Relaxed structures: GaAs0.375Sb0.625/In0.6875Ga0.3125As on GaAs0.375Sb0.625(110)

Each layer is strained to the substrate's lattice, and an alloy is one quasirandom cell.

Bulk GaAs0.375Sb0.625, strained in its (110) plane (GaAs0.375Sb0.625), relaxed in r2SCAN+rVV10:
{"group": "Pm", "cell": {"a": 8.405, "b": 8.396, "c": 11.874, "beta": 90.0}, "sites": [["As", "1a", 0.3776, 0, 0.6298], ["As", "1a", 0.3797, 0, 0.1198], ["As", "1a", 0.8712, 0, 0.6299], ["As", "1b", 0.3797, 0.5, 0.6298], ["As", "2c", 0.6203, 0.2466, 0.8705], ["Ga", "1a", 0.1247, 0, 0.7378], ["Ga", "1a", 0.1388, 0, 0.2409], ["Ga", "1a", 0.612, 0, 0.2448], ["Ga", "1a", 0.6233, 0, 0.7504], ["Ga", "1b", 0.1248, 0.5, 0.2502], ["Ga", "1b", 0.1386, 0.5, 0.7455], ["Ga", "1b", 0.6135, 0.5, 0.7577], ["Ga", "1b", 0.6249, 0.5, 0.2548], ["Ga", "2c", 0.3772, 0.2495, 0.5153], ["Ga", "2c", 0.3863, 0.2378, 0.9976], ["Ga", "2c", 0.8622, 0.2497, 0.9888], ["Ga", "2c", 0.8739, 0.2362, 0.5067], ["Sb", "1a", 0.8714, 0, 0.1205], ["Sb", "1b", 0.379, 0.5, 0.1213], ["Sb", "1b", 0.8705, 0.5, 0.1207], ["Sb", "1b", 0.8726, 0.5, 0.6288], ["Sb", "2c", 0.1281, 0.2464, 0.8713], ["Sb", "2c", 0.1293, 0.2458, 0.379], ["Sb", "2c", 0.6215, 0.2454, 0.3795]]}

Bulk In0.6875Ga0.3125As, strained in its (110) plane (16 As, 5 Ga and 11 In atoms), relaxed in r2SCAN+rVV10:
32
Lattice="8.3962 0 0 0 11.874 0 0 0 8.4289" pbc="T T T"
As 6.307 4.446 1.049
In 4.216 6.021 1.034
In 8.379 6.013 1.031
As 2.108 10.272 0.952
In 4.218 11.79 1.036
In 8.375 11.795 1.038
As 2.089 4.477 1.056
As 6.285 10.192 1.057
As 4.194 1.426 3.161
In 2.094 2.971 3.202
In 6.301 2.961 3.204
As 8.301 7.506 3.158
In 2.103 8.91 3.194
Ga 6.299 8.901 3.197
As 0.001 1.362 3.273
As 4.296 7.452 3.264
As 2.202 4.6 5.266
As 6.2 4.568 5.28
Ga 4.221 6.032 5.283
In 8.383 6.017 5.286
As 6.387 10.305 5.27
In 4.214 11.794 5.286
Ga 8.376 11.794 5.289
As 2.003 10.385 5.362
As 8.384 1.393 7.266
In 2.092 2.981 7.335
In 6.301 2.971 7.338
As 4.199 7.532 7.268
Ga 2.097 8.913 7.336
Ga 6.3 8.907 7.343
As 4.203 1.458 7.376
As 0.002 7.586 7.372

A superlattice of the two layers (44 As, 42 Ga, 22 In and 20 Sb atoms), relaxed in r2SCAN:
128
Lattice="8.3962 0 0 0 11.874 0 0 0 33.668" pbc="T T T"
Ga 4.09 5.979 0.924
Ga 0.006 0.154 1.037
Ga 0.11 5.984 1.006
Sb 6.291 10.459 0.998
Ga 4.193 0.155 1.134
As 2.094 4.512 1.109
Sb 6.304 4.535 1.136
Sb 2.106 10.454 1.07
As 0.029 1.594 3.088
As 4.169 1.605 3.145
Sb 4.154 7.437 3.106
Ga 6.296 8.916 3.106
Ga 2.097 3.048 3.156
Sb 0.043 7.448 3.16
Ga 6.299 2.95 3.251
Ga 2.101 9.043 3.276
Ga 0.097 0.108 5.085
Ga 4.102 0.11 5.12
As 2.096 4.461 5.218
As 6.298 4.455 5.216
Ga 0 5.82 5.197
Ga 4.195 5.82 5.17
As 2.101 10.539 5.205
Sb 6.295 10.505 5.175
Ga 6.298 3.09 7.24
Ga 2.099 9.086 7.214
Sb 0.027 1.591 7.276
Sb 4.171 1.597 7.293
Ga 2.097 3.173 7.333
Sb 0.035 7.448 7.272
Sb 4.163 7.445 7.259
Ga 6.297 8.979 7.325
As 2.098 4.47 9.45
Ga 0.12 5.935 9.416
Ga 4.079 5.935 9.416
Ga 0.002 0.192 9.513
Ga 4.197 0.192 9.514
Sb 6.299 4.491 9.461
Sb 2.1 10.504 9.467
Sb 6.297 10.497 9.487
As 0.027 1.611 11.537
As 4.171 1.615 11.525
Ga 2.099 3.037 11.527
Sb 0.043 7.434 11.542
Ga 6.298 2.954 11.631
Sb 4.155 7.432 11.554
Ga 6.297 8.912 11.578
Ga 2.099 9.04 11.66
Ga 0.095 0.109 13.501
Ga 4.104 0.11 13.474
As 2.097 4.452 13.6
As 6.298 4.459 13.612
Ga 0.002 5.815 13.584
Ga 4.194 5.818 13.61
As 2.102 10.54 13.603
Sb 6.295 10.518 13.645
Sb 4.184 1.584 15.636
Sb 0.018 7.481 15.618
Ga 2.1 9.072 15.618
Sb 0.013 1.57 15.688
Ga 2.096 3.136 15.703
Ga 6.299 3.098 15.655
Sb 4.178 7.468 15.672
Ga 6.296 8.989 15.807
As 6.298 4.334 17.774
As 2.095 4.372 17.828
As 2.098 10.266 17.766
In 8.38 5.899 17.894
In 4.216 11.774 17.859
In 4.213 5.903 17.985
As 6.291 10.183 17.968
In 8.375 11.783 17.956
As 4.197 1.355 20.017
In 2.097 2.89 20.004
In 6.297 2.892 19.982
As 8.298 7.428 19.995
In 2.099 8.841 19.985
As 4.296 7.394 20.149
Ga 6.303 8.838 20.061
As 8.394 1.315 20.183
As 2.206 4.53 22.074
As 6.199 4.503 22.071
In 8.387 5.948 22.133
As 6.391 10.233 22.131
In 4.212 11.716 22.142
Ga 4.22 5.97 22.153
As 2.001 10.302 22.179
Ga 8.379 11.723 22.171
As 8.388 1.33 24.134
In 6.301 2.906 24.138
As 4.199 7.458 24.136
As 4.203 1.389 24.228
In 2.095 2.918 24.156
As 0.004 7.507 24.227
Ga 2.096 8.843 24.166
Ga 6.303 8.834 24.193
As 2.109 10.211 26.209
As 2.092 4.39 26.329
As 6.308 4.363 26.296
In 4.216 5.937 26.319
In 8.382 5.93 26.317
As 6.287 10.136 26.316
In 4.216 11.733 26.333
In 8.378 11.736 26.334
As 8.298 7.433 28.441
In 2.101 8.836 28.439
Ga 6.301 8.837 28.434
As 4.196 1.337 28.489
In 2.096 2.888 28.484
In 6.298 2.885 28.459
As 4.298 7.388 28.532
As -0.001 1.286 28.578
As 2.202 4.54 30.53
As 6.196 4.501 30.524
Ga 4.218 5.969 30.547
As 6.39 10.213 30.509
In 8.381 5.95 30.578
As 2.001 10.292 30.622
In 4.211 11.707 30.635
Ga 8.383 11.713 30.598
As 0.01 1.357 32.557
In 6.297 2.896 32.575
In 2.094 2.97 32.631
As 4.18 7.42 32.565
Ga 2.095 8.845 32.606
Ga 6.301 8.818 32.564
As 4.18 1.409 32.721
As 0.018 7.468 32.716
